Relaxed point defects in LuNiAl4 (Cmcm)

Each is one defect in a periodic cell, named by the atoms that it adds and removes. Nearby atoms may have rearranged, and its site needn't be the most stable one. Unless it was free, the lattice is the bulk crystal's, which may come from another functional.

One interstitial H atom (Al16HLu4Ni4), relaxed in r2SCAN with the lattice free:
25
Lattice="0 0 -13.1959 -3.9977 0.0008 -19.7939 5.995 7.5485 39.5877" pbc="T T T"
Al -3.994 0.002 -26.408
Al -3.994 0.002 -23.079
Al -1.992 1.135 -18.146
Lu -1.995 1.797 -14.842
Al -1.999 1.122 -11.548
Lu -1.995 1.797 -8.253
Al -0.01 2.824 -6.256
Al -0.01 2.824 -3.643
Ni 0.005 4.109 -1.648
Al 0.018 2.823 0.345
Ni 2.003 3.433 1.648
Al 0.018 2.823 2.952
Al 2.004 4.701 3.633
Ni 0.005 4.109 4.945
Al 2.003 4.695 6.201
Ni 2.001 3.423 8.246
H 2.005 4.971 8.246
Al 2.004 7.548 9.895
Al 2.003 4.695 10.292
Al 2.004 4.701 12.86
Lu 3.967 5.756 14.844
Al 4.002 6.409 18.141
Al 2.004 7.548 19.793
Lu 4.037 5.759 21.442
Al 4.002 6.409 24.743
